Relaxed crystal structures

YCoHfN3 (R3m), relaxed in r2SCAN:
{"group": "R3m", "cell": {"a": 3.307, "c": 23.809}, "sites": [["Y", "3a", 0, 0, 0], ["Co", "3a", 0, 0, 0.2402], ["Hf", "3a", 0, 0, 0.7868], ["N", "3a", 0, 0, 0.1589], ["N", "3a", 0, 0, 0.3956], ["N", "3a", 0, 0, 0.6082]]}

YCoHfN3 (Pnma), relaxed in r2SCAN:
{"group": "Pnma", "cell": {"a": 8.599, "b": 3.239, "c": 10.644}, "sites": [["Y", "4c", 0.7988, 0.25, 0.0031], ["Hf", "4c", 0.0274, 0.25, 0.7313], ["Co", "4c", 0.2159, 0.25, 0.2384], ["N", "4c", 0.0371, 0.25, 0.1278], ["N", "4c", 0.377, 0.25, 0.1172], ["N", "4c", 0.2721, 0.25, 0.8377]]}

LiThHfN3 (Pnma), no spin, relaxed in r2SCAN:
{"group": "Pnma", "cell": {"a": 8.103, "b": 3.353, "c": 10.808}, "sites": [["Th", "4c", 0.7689, 0.25, 0.0109], ["Hf", "4c", 0.0039, 0.25, 0.7397], ["Li", "4c", 0.2442, 0.25, 0.2234], ["N", "4c", 0.0598, 0.25, 0.1154], ["N", "4c", 0.4325, 0.25, 0.1219], ["N", "4c", 0.2501, 0.25, 0.8255]]}

YCoHfN3 (Cm), relaxed in r2SCAN:
{"group": "Cm", "cell": {"a": 12.332, "b": 3.579, "c": 3.205, "beta": 104.51}, "sites": [["Y", "2a", 0, 0, 0], ["Co", "2a", 0.3538, 0, 0.3536], ["Hf", "2a", 0.7045, 0, 0.719], ["N", "2a", 0.1916, 0, 0.1548], ["N", "2a", 0.5266, 0, 0.5278], ["N", "2a", 0.8412, 0, 0.3549]]}

YCoHfN3 (Pmmn), relaxed in r2SCAN:
{"group": "Pmmn", "origin": 2, "cell": {"a": 3.542, "b": 11.98, "c": 6.455}, "sites": [["Y", "4e", 0.25, 0.6056, 0.1247], ["Hf", "4e", 0.25, 0.6004, 0.6241], ["Co", "2a", 0.25, 0.25, 0.1513], ["Co", "2a", 0.25, 0.25, 0.6032], ["N", "4e", 0.25, 0.4154, 0.1459], ["N", "4e", 0.25, 0.4184, 0.6098], ["N", "2b", 0.25, 0.75, 0.8512], ["N", "2b", 0.25, 0.75, 0.3973]]}

YCoHfN3 (C2/m), relaxed in r2SCAN:
{"group": "C2/m", "cell": {"a": 15.838, "b": 3.288, "c": 5.835, "beta": 95.26}, "sites": [["Co", "4i", 0.0275, 0, 0.2202], ["N", "4i", 0.9124, 0, 0.1336], ["N", "4i", 0.4095, 0, 0.6216], ["Hf", "4i", 0.841, 0, 0.4414], ["Y", "4i", 0.3381, 0, 0.9445], ["N", "4i", 0.7457, 0, 0.7249]]}

YCoHfN3 (C2/m), relaxed in r2SCAN:
{"group": "C2/m", "cell": {"a": 12.401, "b": 3.543, "c": 6.453, "beta": 104.98}, "sites": [["Y", "4i", 0.6446, 0, 0.5729], ["Hf", "4i", 0.6495, 0, 0.0735], ["Co", "4i", -0.0004, 0, 0.2267], ["N", "4i", 0.4983, 0, 0.2269], ["N", "4i", 0.1639, 0, 0.3109], ["N", "4i", 0.1697, 0, 0.8487]]}

YCoHfN3 (Pnma), relaxed in r2SCAN:
{"group": "Pnma", "cell": {"a": 6.442, "b": 3.539, "c": 12.012}, "sites": [["Y", "4c", 0.3743, 0.25, 0.8976], ["Hf", "4c", 0.8778, 0.25, 0.8974], ["Co", "4c", 0.8738, 0.25, 0.2489], ["N", "4c", 0.8882, 0.25, 0.078], ["N", "4c", 0.3524, 0.25, 0.0887], ["N", "4c", 0.1208, 0.25, 0.7537]]}

YCoHfN3 (Pnma), relaxed in r2SCAN:
{"group": "Pnma", "cell": {"a": 7.13, "b": 3.178, "c": 12.032}, "sites": [["Y", "4c", 0.3741, 0.25, 0.8965], ["Hf", "4c", 0.8782, 0.25, 0.8974], ["Co", "4c", 0.8728, 0.25, 0.25], ["N", "4c", 0.8887, 0.25, 0.0799], ["N", "4c", 0.3599, 0.25, 0.0865], ["N", "4c", 0.1228, 0.25, 0.2428]]}

YCoHfN3 (C2/m), relaxed in r2SCAN:
{"group": "C2/m", "cell": {"a": 12.566, "b": 3.176, "c": 7.128, "beta": 106.69}, "sites": [["Y", "4i", 0.6462, 0, 0.8223], ["Hf", "4i", 0.6475, 0, 0.325], ["Co", "2a", 0, 0, 0], ["Co", "2c", 0, 0, 0.5], ["N", "4i", 0.0072, 0, 0.2536], ["N", "4i", 0.1646, 0, 0.0972], ["N", "4i", 0.169, 0, 0.5697]]}

YCoHfN3 (C2/m), relaxed in r2SCAN:
{"group": "C2/m", "cell": {"a": 13.034, "b": 3.531, "c": 6.405, "beta": 104.72}, "sites": [["Y", "4i", 0.6454, 0, 0.5714], ["Hf", "4i", 0.6545, 0, 0.0724], ["Co", "4i", 0.003, 0, 0.2112], ["N", "4i", 0.4949, 0, 0.23], ["N", "4i", 0.1694, 0, 0.3145], ["N", "4i", 0.1772, 0, 0.8516]]}

YCoHfN3 (C2/m), relaxed in r2SCANh:
{"group": "C2/m", "cell": {"a": 12.38, "b": 3.588, "c": 6.423, "beta": 105.15}, "sites": [["Y", "4i", 0.6462, 0, 0.575], ["Hf", "4i", 0.65, 0, 0.0742], ["Co", "4i", -0.0003, 0, 0.2315], ["N", "4i", 0.4971, 0, 0.2244], ["N", "4i", 0.1634, 0, 0.309], ["N", "4i", 0.1701, 0, 0.8458]]}

YCoHfN3 (R3m), relaxed in r2SCANh:
{"group": "R3m", "cell": {"a": 3.31, "c": 23.939}, "sites": [["Y", "3a", 0, 0, 0], ["Co", "3a", 0, 0, 0.2394], ["Hf", "3a", 0, 0, 0.7861], ["N", "3a", 0, 0, 0.1578], ["N", "3a", 0, 0, 0.3951], ["N", "3a", 0, 0, 0.6094]]}

YCoHfN3 (Cm), relaxed in r2SCAN:
{"group": "Cm", "cell": {"a": 16.774, "b": 3.401, "c": 5.835, "beta": 95.95}, "sites": [["Y", "2a", 0, 0, 0], ["Y", "2a", 0.4945, 0, 0.4972], ["Co", "2a", 0.1624, 0, 0.4764], ["Co", "2a", 0.6647, 0, 0.8082], ["Hf", "2a", 0.3266, 0, 0.7895], ["Hf", "2a", 0.8241, 0, 0.2848], ["N", "2a", 0.0629, 0, 0.357], ["N", "2a", 0.2685, 0, 0.4327], ["N", "2a", 0.4018, 0, 0.1373], ["N", "2a", 0.5637, 0, 0.8503], ["N", "2a", 0.7696, 0, 0.9333], ["N", "2a", 0.9023, 0, 0.6378]]}

YCoHfN3 (Pmmn), relaxed in r2SCAN:
{"group": "Pmmn", "origin": 2, "cell": {"a": 3.224, "b": 12.862, "c": 6.705}, "sites": [["Y", "4e", 0.25, 0.6121, 0.1236], ["Co", "2a", 0.25, 0.25, 0.1795], ["Co", "2a", 0.25, 0.25, 0.582], ["Hf", "4e", 0.25, 0.5851, 0.6322], ["N", "2a", 0.25, 0.25, 0.8746], ["N", "2b", 0.25, 0.75, 0.6306], ["N", "4e", 0.25, 0.0789, 0.1502], ["N", "4e", 0.25, 0.0877, 0.6003]]}

YCoHfN3 (Pmmn), relaxed in r2SCAN:
{"group": "Pmmn", "origin": 2, "cell": {"a": 3.13, "b": 13.326, "c": 6.618}, "sites": [["Hf", "4e", 0.25, 0.6196, 0.1266], ["Co", "2a", 0.25, 0.25, 0.1756], ["Co", "2a", 0.25, 0.25, 0.5841], ["Y", "4e", 0.25, 0.5823, 0.6425], ["N", "2a", 0.25, 0.25, 0.8733], ["N", "2b", 0.25, 0.75, 0.6306], ["N", "4e", 0.25, 0.0797, 0.1012], ["N", "4e", 0.25, 0.0943, 0.631]]}

YCoHfN3 (Pmmn), relaxed in r2SCANh:
{"group": "Pmmn", "origin": 2, "cell": {"a": 3.223, "b": 12.891, "c": 6.725}, "sites": [["Y", "4e", 0.25, 0.6114, 0.124], ["Co", "2a", 0.25, 0.25, 0.1775], ["Co", "2a", 0.25, 0.25, 0.5874], ["Hf", "4e", 0.25, 0.5848, 0.6333], ["N", "2a", 0.25, 0.25, 0.8752], ["N", "2b", 0.25, 0.75, 0.639], ["N", "4e", 0.25, 0.0761, 0.1514], ["N", "4e", 0.25, 0.0882, 0.5997]]}
